Relaxed structures from a DFT study of the reaction SiH4(g) → SiH3* + H* (dissociative adsorption) at two neighbouring atoms of a step's edge (bare Si and bare Si) on otherwise H-covered 4H-SiC(000-1) with bilayer steps

They can include metastable forms and reference structures, such as a clean host or a free molecule. Learned potentials proposed many of the starting structures, and made any amorphous part.

A slab (C80H74Si81), relaxed in r2SCAN+rVV10 with the first 96 atoms held:
235
Lattice="12.2996 0 0 0 21.3035 0 0 0 25" pbc="T T F"
H 0 0 6
H 3.075 0 6
H 6.15 0 6
H 9.225 0 6
H 1.537 2.663 6
H 4.612 2.663 6
H 7.687 2.663 6
H 10.762 2.663 6
H 0 5.326 6
H 3.075 5.326 6
H 6.15 5.326 6
H 9.225 5.326 6
H 1.537 7.989 6
H 4.612 7.989 6
H 7.687 7.989 6
H 10.762 7.989 6
H 0 10.652 6
H 3.075 10.652 6
H 6.15 10.652 6
H 9.225 10.652 6
H 1.537 13.315 6
H 4.612 13.315 6
H 7.687 13.315 6
H 10.762 13.315 6
H 0 15.978 6
H 3.075 15.978 6
H 6.15 15.978 6
H 9.225 15.978 6
H 1.537 18.641 6
H 4.612 18.641 6
H 7.687 18.641 6
H 10.762 18.641 6
Si 0 0 7.49
Si 3.075 0 7.49
Si 6.15 0 7.49
Si 9.225 0 7.49
Si 1.537 2.663 7.49
Si 4.612 2.663 7.49
Si 7.687 2.663 7.49
Si 10.762 2.663 7.49
Si 0 5.326 7.49
Si 3.075 5.326 7.49
Si 6.15 5.326 7.49
Si 9.225 5.326 7.49
Si 1.537 7.989 7.49
Si 4.612 7.989 7.49
Si 7.687 7.989 7.49
Si 10.762 7.989 7.49
Si 0 10.652 7.49
Si 3.075 10.652 7.49
Si 6.15 10.652 7.49
Si 9.225 10.652 7.49
Si 1.537 13.315 7.49
Si 4.612 13.315 7.49
Si 7.687 13.315 7.49
Si 10.762 13.315 7.49
Si 0 15.978 7.49
Si 3.075 15.978 7.49
Si 6.15 15.978 7.49
Si 9.225 15.978 7.49
Si 1.537 18.641 7.49
Si 4.612 18.641 7.49
Si 7.687 18.641 7.49
Si 10.762 18.641 7.49
C 0 1.775 8.117
C 3.075 1.775 8.117
C 6.15 1.775 8.117
C 9.225 1.775 8.117
C 1.537 4.438 8.117
C 4.612 4.438 8.117
C 7.687 4.438 8.117
C 10.762 4.438 8.117
C 0 7.101 8.117
C 3.075 7.101 8.117
C 6.15 7.101 8.117
C 9.225 7.101 8.117
C 1.537 9.764 8.117
C 4.612 9.764 8.117
C 7.687 9.764 8.117
C 10.762 9.764 8.117
C 0 12.427 8.117
C 3.075 12.427 8.117
C 6.15 12.427 8.117
C 9.225 12.427 8.117
C 1.537 15.09 8.117
C 4.612 15.09 8.117
C 7.687 15.09 8.117
C 10.762 15.09 8.117
C 0 17.753 8.117
C 3.075 17.753 8.117
C 6.15 17.753 8.117
C 9.225 17.753 8.117
C 1.537 20.416 8.117
C 4.612 20.416 8.117
C 7.687 20.416 8.117
C 10.762 20.416 8.117
Si 0 1.779 10.002
Si 3.075 1.78 10.003
Si 6.15 1.779 10.002
Si 9.225 1.779 10.002
Si 1.536 4.439 9.997
Si 4.613 4.439 9.997
Si 7.687 4.441 9.999
Si 10.762 4.441 9.999
Si 3.075 7.099 9.999
Si 6.152 7.104 9.997
Si 9.225 7.104 10
Si 12.297 7.104 9.997
Si 1.538 9.758 10.006
Si 4.612 9.758 10.006
Si 7.688 9.763 9.999
Si 10.761 9.763 9.999
Si 0 12.422 9.998
Si 3.075 12.422 9.998
Si 6.149 12.422 9.999
Si 9.225 12.424 9.998
Si 1.538 15.089 10.008
Si 4.612 15.089 10.008
Si 7.687 15.09 10.008
Si 10.762 15.09 10.008
Si 0 17.747 10.014
Si 3.075 17.747 10.014
Si 6.15 17.747 10.014
Si 9.225 17.747 10.014
Si 1.538 20.423 9.986
Si 4.612 20.423 9.986
Si 7.687 20.422 9.986
Si 10.762 20.422 9.986
C 1.537 0.889 10.591
C 4.612 0.889 10.591
C 7.687 0.889 10.591
C 10.762 0.889 10.591
C 0 3.554 10.591
C 3.075 3.556 10.592
C 6.15 3.554 10.591
C 9.225 3.555 10.591
C 1.534 6.215 10.574
C 4.616 6.215 10.575
C 7.687 6.216 10.583
C 10.762 6.216 10.583
C 6.152 8.875 10.63
C 9.225 8.875 10.631
C 12.298 8.875 10.63
C 1.538 11.532 10.63
C 4.611 11.532 10.63
C 7.687 11.535 10.63
C 10.762 11.535 10.63
C 0 14.195 10.628
C 3.075 14.195 10.628
C 6.149 14.195 10.628
C 9.225 14.196 10.628
C 0 19.537 10.567
C 3.075 19.537 10.567
C 6.15 19.537 10.567
C 9.225 19.537 10.567
C 3.075 8.86 10.653
C 1.538 16.867 10.663
C 4.612 16.867 10.663
C 7.687 16.867 10.663
C 10.762 16.867 10.663
H 1.537 0.884 11.692
H 4.612 0.884 11.692
H 7.687 0.883 11.692
H 10.762 0.883 11.692
H 0.002 3.559 11.693
H 3.075 3.561 11.693
H 6.148 3.559 11.693
H 9.225 3.558 11.693
H 1.513 6.192 11.672
H 4.637 6.192 11.673
H 7.686 6.201 11.682
H 10.763 6.201 11.682
H 0 19.584 11.661
H 3.075 19.584 11.661
H 6.15 19.584 11.661
H 9.225 19.584 11.661
Si 3.074 8.853 12.548
Si 6.158 8.876 12.51
Si 9.225 8.873 12.512
Si 12.292 8.876 12.51
Si 1.537 11.521 12.519
Si 4.613 11.521 12.519
Si 7.688 11.523 12.52
Si 10.761 11.523 12.52
Si 0 14.177 12.516
Si 3.075 14.176 12.517
Si 6.15 14.177 12.517
Si 9.225 14.178 12.516
Si 1.538 16.845 12.564
Si 4.612 16.845 12.564
Si 7.687 16.846 12.564
Si 10.762 16.846 12.564
H 6.171 7.476 13.031
H 9.225 7.473 13.04
H 12.282 7.476 13.033
C 1.528 9.744 13.125
C 4.621 9.743 13.126
C 7.691 9.744 13.12
C 10.759 9.744 13.12
C 0 12.402 13.116
C 3.075 12.4 13.117
C 6.15 12.402 13.116
C 9.225 12.404 13.117
C 1.538 15.052 13.115
C 4.612 15.052 13.115
C 7.687 15.054 13.114
C 10.762 15.054 13.114
C 0 17.603 13.313
C 3.075 17.603 13.313
C 6.149 17.603 13.313
C 9.225 17.604 13.313
H 0.001 18.694 13.302
H 3.075 18.693 13.302
H 6.149 18.694 13.302
H 9.225 18.694 13.302
H 1.893 5.988 13.798
H 4.277 6.012 13.815
Si 3.076 6.886 13.887
H 7.688 9.743 14.219
H 10.761 9.743 14.22
H 1.512 9.754 14.225
H 4.638 9.753 14.225
H 0 12.409 14.217
H 3.075 12.407 14.218
H 6.149 12.409 14.217
H 9.225 12.411 14.217
H 1.537 15.041 14.216
H 4.612 15.04 14.216
H 7.687 15.042 14.215
H 10.762 15.042 14.215
H 0 17.302 14.369
H 3.075 17.301 14.369
H 6.15 17.301 14.369
H 9.225 17.302 14.369
H 3.06 7.464 15.266
